Relaxed structures: amorphous Co71Nb17B12

A learned potential made each cell by melting and quenching, and DFT then relaxed it at 0 K.

A cell of the glass, with its volume free (12 B, 71 Co and 17 Nb atoms), relaxed in r2SCAN:
100
Lattice="10.4462 0 0 0 10.4462 0 0 0 10.4462" pbc="T T T"
Co 8.814 1.987 0.203
Co 8.503 7.421 0.181
Co 5.413 3.563 0.289
Co 8.579 9.987 0.421
Co 0.691 1.335 0.564
Co 9.058 4.624 0.591
B 3.678 9.149 0.613
Nb 6.114 9.052 0.601
Co 3.611 5.267 0.717
Nb 0.369 6.355 0.715
Nb 6.477 5.853 0.776
Co 1.336 4.016 1.077
B 10.075 2.882 1.446
B 7.551 0.944 1.608
Co 4.067 7.423 1.578
Co 2.752 0.873 1.665
Nb 5.316 1.64 1.872
Nb 1.675 8.807 1.916
Co 3.527 3.395 2.096
B 7.468 7.677 2.05
Co 9.462 8.454 2.064
B 5.463 4.216 2.189
Nb 7.739 3.304 2.304
Co 8.681 6.117 2.37
Co 2.156 6.205 2.397
Co 9.395 0.918 2.484
Co 1.139 2.204 2.748
Co 7.453 9.619 2.704
Co 4.387 9.782 2.726
Co 10.227 4.388 2.847
Co 5.744 7.71 3.132
Co 4.218 5.413 3.385
Co 6.677 5.405 3.428
Co 1.972 4.219 3.617
Co 7.135 1.287 3.748
Co 2.072 10.32 3.74
Co 3.458 1.76 3.754
Co 3.293 7.857 3.783
B 0.39 0.836 3.934
Co 5.345 3.204 3.92
Co 10.387 9.29 3.917
Nb 0.268 6.771 3.964
Co 8.099 7.671 4.233
B 5.236 1.066 4.367
Co 8.744 5.029 4.513
B 5.485 6.352 4.625
Co 6.105 9.561 4.719
B 3.539 3.771 4.801
Nb 9.306 2.263 4.864
Co 8.477 10.119 4.851
Co 1.757 2.282 5.135
Co 7.143 3.478 5.173
Co 2.475 5.923 5.182
Co 0.396 4.294 5.307
Co 1.828 8.41 5.386
Nb 3.636 10.227 5.616
Co 4.653 7.698 5.718
Co 0.704 0.206 5.803
Co 4.615 5.071 5.914
Co 7.059 5.995 5.907
Co 4.407 2.331 6.04
Co 9.943 8.56 6.095
Co 9.366 6.425 6.338
Nb 6.511 1.026 6.457
B 0.925 6.996 6.489
Co 7.529 8.392 6.579
B 2.125 1.231 6.822
Co 8.861 4.089 6.896
Co 9.164 0.233 6.961
Co 0.208 2.376 7
Co 5.485 9.243 7.249
Nb 2.687 3.622 7.283
Co 0.67 5.117 7.348
Nb 6.278 3.985 7.386
Co 5.604 6.637 7.646
Nb 2.977 6.749 7.577
Nb 1.444 9.285 7.838
Co 3.695 0.725 8.009
Co 8.277 2.134 8.082
Co 9.11 8.575 8.403
Co 7.485 10.213 8.584
Co 1.516 1.484 8.684
Co 5.171 2.304 8.664
Nb 8.336 5.902 8.656
Co 0.35 6.989 8.66
B 5.545 0.191 8.787
Co 4.449 4.803 8.889
Co 4.002 8.978 8.872
Co 6.809 7.951 8.991
Co 9.926 0.525 9.107
Nb 0.027 3.534 9.282
Co 2.049 5.188 9.411
Co 7.43 3.708 9.625
Co 4.663 6.985 9.807
Co 6.703 1.352 10.149
Nb 3.034 2.691 10.134
Co 2.352 7.653 10.08
Co 2.177 10.204 10.064
Co 0.144 8.903 10.271
Co 4.434 0.4 10.41

A cell of the glass, with its volume free (12 B, 71 Co and 17 Nb atoms), relaxed in r2SCAN:
100
Lattice="10.4454 0 0 0 10.4454 0 0 0 10.4454" pbc="T T T"
Co 2.897 4.745 0.166
Nb 0.188 7.789 0.187
Co 3.713 2.599 0.306
Co 2.991 0.336 0.426
B 6.169 8.098 0.434
Co 9.915 3.02 0.647
Co 6.8 5.499 0.721
Nb 4.405 6.585 0.691
Co 8.813 9.815 0.716
Co 2.667 8.483 0.757
B 6.776 9.827 0.77
Co 8.031 7.552 0.9
B 1.894 6.346 0.99
B 5.763 2.377 1.078
Co 0.782 9.964 1.254
Co 4.902 9.348 1.447
Co 7.499 3.259 1.568
Co 5.003 4.22 1.707
Co 1.22 4.187 1.826
Nb 9.285 5.346 1.783
Co 9.459 1.179 2.048
Co 6.764 0.911 2.221
Nb 1.561 1.76 2.173
B 3.182 3.488 2.212
Co 4.303 1.57 2.322
Co 6.075 7.079 2.453
Co 1.501 7.705 2.598
Co 9.625 8.396 2.58
Co 2.84 5.511 2.705
Co 7.237 9.048 2.664
Co 2.844 9.964 2.699
B 10.069 3.125 2.808
B 8.018 7.018 3.012
Co 6.995 4.951 3.136
Co 3.873 7.855 3.106
Co 5.114 10.127 3.601
Co 8.09 2.411 3.68
Co 0.368 5.941 3.73
Co 0.58 10.103 3.669
Co 8.511 0.067 3.905
Nb 5.106 3.346 4.037
Co 4.723 5.834 3.954
Co 9.079 4.407 4.154
B 2.121 8.841 4.242
Nb 1.47 3.812 4.428
Co 10.342 1.775 4.521
Co 8.478 8.139 4.632
Co 5.944 8.208 4.618
Nb 3.216 1.134 4.733
Co 6.341 1.217 4.844
Co 2.483 6.75 4.814
Co 0.351 8.014 4.778
Nb 6.97 6.068 5.292
Co 3.766 8.833 5.275
Co 7.117 3.479 5.527
B 5.307 10.101 5.712
Co 3.507 4.2 5.784
B 0.871 5.956 5.804
Co 9.399 6.158 5.752
Co 7.355 9.766 5.877
Co 9.742 9.942 5.874
Co 1.65 10.006 6.022
Co 8.434 1.462 6.127
Co 4.482 6.544 6.145
Co 9.531 3.545 6.251
Co 4.95 2.397 6.615
Co 2.512 1.897 6.961
Co 8.078 7.831 6.981
Co 1.199 3.774 7.103
Co 5.571 4.619 7.055
Co 2.334 5.852 7.072
Co 5.621 8.401 7.066
Co 3.851 10.345 7.094
Co 0.303 1.291 7.166
Nb 0.485 8.01 7.273
Co 7.831 4.997 7.397
Co 3.031 8.126 7.363
Nb 6.22 0.539 7.815
Co 7.311 2.764 7.816
Nb 10.125 5.607 8.115
Co 8.974 10.328 8.122
Co 3.499 3.788 8.2
Co 9.536 2.751 8.511
Co 4.278 6.133 8.506
Co 3.849 1.405 8.787
B 1.961 4.966 8.822
Nb 1.734 10.082 8.785
Nb 6.742 6.708 8.948
Co 9 8.109 9.051
Nb 4.43 8.89 9.306
Co 2.219 6.957 9.36
Co 7.011 9.3 9.356
Nb 1.488 2.716 9.524
Nb 5.723 3.786 9.559
Co 8.367 4.302 9.777
Co 10.279 0.812 9.953
B 8.889 6.253 10.073
Nb 7.751 1.547 10.199
Co 0.5 5.271 10.329
Co 5.414 0.735 10.406

A cell of the glass, with its volume free (12 B, 71 Co and 17 Nb atoms), relaxed in r2SCAN:
100
Lattice="10.4483 0 0 0 10.4483 0 0 0 10.4483" pbc="T T T"
B 0.422 6.429 0.208
Co 4.467 7.12 0.187
Co 6.919 6.277 0.308
B 5.501 0.671 0.357
Co 4.484 9.458 0.608
Co 2.419 5.922 0.73
Co 8.727 1.793 0.842
Co 2.29 2.389 0.879
Co 8.667 7.82 0.858
Co 7.311 10.159 0.852
Co 8.246 4.223 1.11
B 10.111 3.242 1.208
Co 1.965 10.293 1.232
Co 0.629 8.087 1.308
B 6.181 4.758 1.429
Co 4.124 3.739 1.535
Nb 6.395 2.418 1.626
Co 9.728 10.025 1.572
Co 4.012 1.124 1.72
Co 6.192 7.99 1.734
Co 10.12 5.692 1.866
Co 2.979 8.175 1.865
Co 0.406 1.572 2.229
B 8.116 0.861 2.47
Co 5.877 0.14 2.636
Nb 4.418 6.028 2.565
Nb 1.503 4.204 2.674
B 2.286 1.336 2.765
Nb 7.717 6 2.867
Co 1.679 6.848 3.095
Co 4.615 8.809 3.207
Nb 9.153 3.146 3.293
Co 9.799 7.642 3.272
Nb 7.811 9.079 3.337
Co 6.096 4.084 3.411
Co 3.472 2.965 3.634
Nb 1.219 9.664 3.606
Co 9.455 0.638 3.984
B 4.466 4.454 4.443
Co 5.813 7.186 4.427
Nb 3.994 0.637 4.45
Nb 7.047 1.602 4.483
Co 1.322 1.705 4.503
Co 9.938 5.32 4.565
B 1.341 5.781 4.655
Co 3.274 5.926 4.818
Co 3.153 8.4 4.863
B 9.598 9.031 4.895
Co 7.674 4.326 5.104
Co 5.927 9.457 5.138
Co 1.46 3.842 5.292
Co 0.629 7.652 5.335
Co 5.172 2.911 5.54
Nb 8.317 7.051 5.546
B 3.049 2.446 5.667
Co 9.692 2.788 5.747
Co 8.075 10.097 5.809
Co 0.053 0.089 5.963
Nb 5.69 5.356 6.199
Co 2.324 10.401 6.225
B 9.205 4.723 6.338
Co 4.114 7.18 6.621
Co 3.379 4.163 6.749
Co 1.674 5.752 6.67
Co 6.181 1.047 6.8
Co 4.405 9.719 6.831
Co 6.343 7.933 7.005
Co 7.635 3.013 7.105
Nb 1.274 2.033 7.234
Co 9.494 8.778 7.209
Co 3.992 1.733 7.402
Co 9.978 6.479 7.39
Nb 1.886 8.217 7.431
Co 9.075 1.072 7.589
Co 7.813 5.313 7.722
Co 0.052 4.15 7.828
Co 5.394 3.539 8.003
Co 7.344 9.792 7.967
Co 0.655 10.168 8.303
Co 3.464 6.113 8.615
Co 5.818 6.34 8.637
Co 8.102 7.475 8.67
Co 4.321 8.398 8.686
Co 5.269 0.083 8.873
Co 1.243 6.001 8.92
Nb 2.701 3.679 9.166
Nb 2.862 0.448 9.33
Nb 7.23 1.565 9.341
Co 9.058 3.34 9.345
Co 10.38 7.956 9.348
Co 8.994 9.872 9.633
Co 6.883 4.145 9.67
Co 9.191 5.73 9.803
Co 6.443 8.55 9.815
Nb 0.304 1.589 9.981
Co 4.663 2.334 9.986
Co 2.32 8.26 10.017
Co 4.793 4.881 10.228
B 0.668 9.629 10.306
Co 0.68 4.302 10.438

A cell of the glass, with its volume free (12 B, 71 Co and 17 Nb atoms), relaxed in r2SCAN:
100
Lattice="10.4271 0 0 0 10.4271 0 0 0 10.4271" pbc="T T T"
Co 7.45 5.87 0.095
Co 3.154 8.795 0.066
Co 10.252 10.31 0.1
Nb 1.518 2.15 0.193
Co 1.922 4.654 0.162
Co 6.71 0.928 0.573
Nb 9.611 4.493 0.912
Nb 9.143 7.668 0.879
B 8.305 9.811 0.851
Co 6.531 8.985 1.123
B 8.804 0.971 1.166
B 4.674 8.486 1.242
Nb 4.215 0.451 1.262
Nb 1.428 6.872 1.279
B 7.133 4.418 1.431
Co 5.782 2.852 1.524
Co 3.447 3.192 1.486
Nb 1.561 9.959 1.727
Co 3.437 5.578 1.924
Co 8.059 2.631 2.086
Nb 5.839 6.6 2.094
Co 10.4 1.753 2.219
Co 1.292 4.043 2.475
Co 9.554 9.715 2.538
B 4.835 4.247 2.566
Co 8.215 5.856 2.568
Co 3.308 8.162 2.579
Co 7.383 0.294 2.772
Co 2.327 1.718 2.822
Co 5.355 9.48 3.122
Co 0.1 5.919 3.158
B 9.453 7.665 3.263
Co 7.482 8.176 3.336
Co 0.918 8.296 3.42
Co 6.658 4.208 3.462
Nb 5.172 1.77 3.64
Co 9.358 3.767 3.789
Co 2.377 6.387 3.864
Co 3.194 10.139 3.87
Co 3.069 3.839 3.989
Co 9.297 1.012 4.229
Co 4.659 5.407 4.2
B 6.735 6.135 4.269
Co 0.96 0.053 4.407
Co 0.85 2.472 4.507
Co 7.53 2.227 4.742
Co 8.867 6.32 4.778
Nb 4.803 7.823 4.863
Co 9.215 8.982 4.935
Co 6.971 10.041 5.019
Co 3.122 1.831 5.105
Nb 0.877 4.723 5.394
Co 0.505 7.171 5.412
Co 2.375 8.586 5.403
Co 5.473 3.252 5.623
Co 7.14 7.574 5.668
Co 4.576 10.184 5.708
B 6.121 1.318 5.879
Nb 7.713 4.492 5.903
B 0.435 1.233 6.106
Co 2.994 6.353 6.093
Co 5.589 5.758 6.243
Co 8.797 0.641 6.477
Co 9.641 2.902 6.466
Co 3.57 4.125 6.451
B 9.175 7.394 6.529
Co 2.248 0.3 6.656
Co 1.75 2.73 6.945
Nb 0.265 9.402 7.082
Co 9.842 5.612 7.201
Co 8.03 8.93 7.194
Co 6.32 0.029 7.384
Co 7.256 2.328 7.353
Nb 4.275 1.61 7.498
Co 5.664 8.179 7.496
Co 1.286 7.215 7.597
Nb 3.369 8.773 7.824
Co 1.907 5.09 7.929
Co 5.711 3.96 8.047
Co 4.341 5.905 8.107
Nb 7.207 6.366 8.113
Co 0.363 1.237 8.256
B 9.061 2.329 8.308
Co 8.556 4.254 8.616
Co 0.377 3.646 8.692
Co 9.432 7.743 8.664
Nb 8.276 0.295 9.05
B 6.217 1.414 8.959
Co 3.183 3.499 8.95
Co 2.585 0.37 9.271
Co 0.172 5.979 9.513
Co 2.76 6.65 9.538
Co 7.243 8.458 9.471
Co 5.224 9.973 9.466
Co 1.034 8.557 9.623
Co 4.692 2.092 9.948
Co 5.114 7.423 9.899
Co 7.1 3.097 9.956
Co 9.494 2.296 10.273
Nb 5.007 4.759 10.397
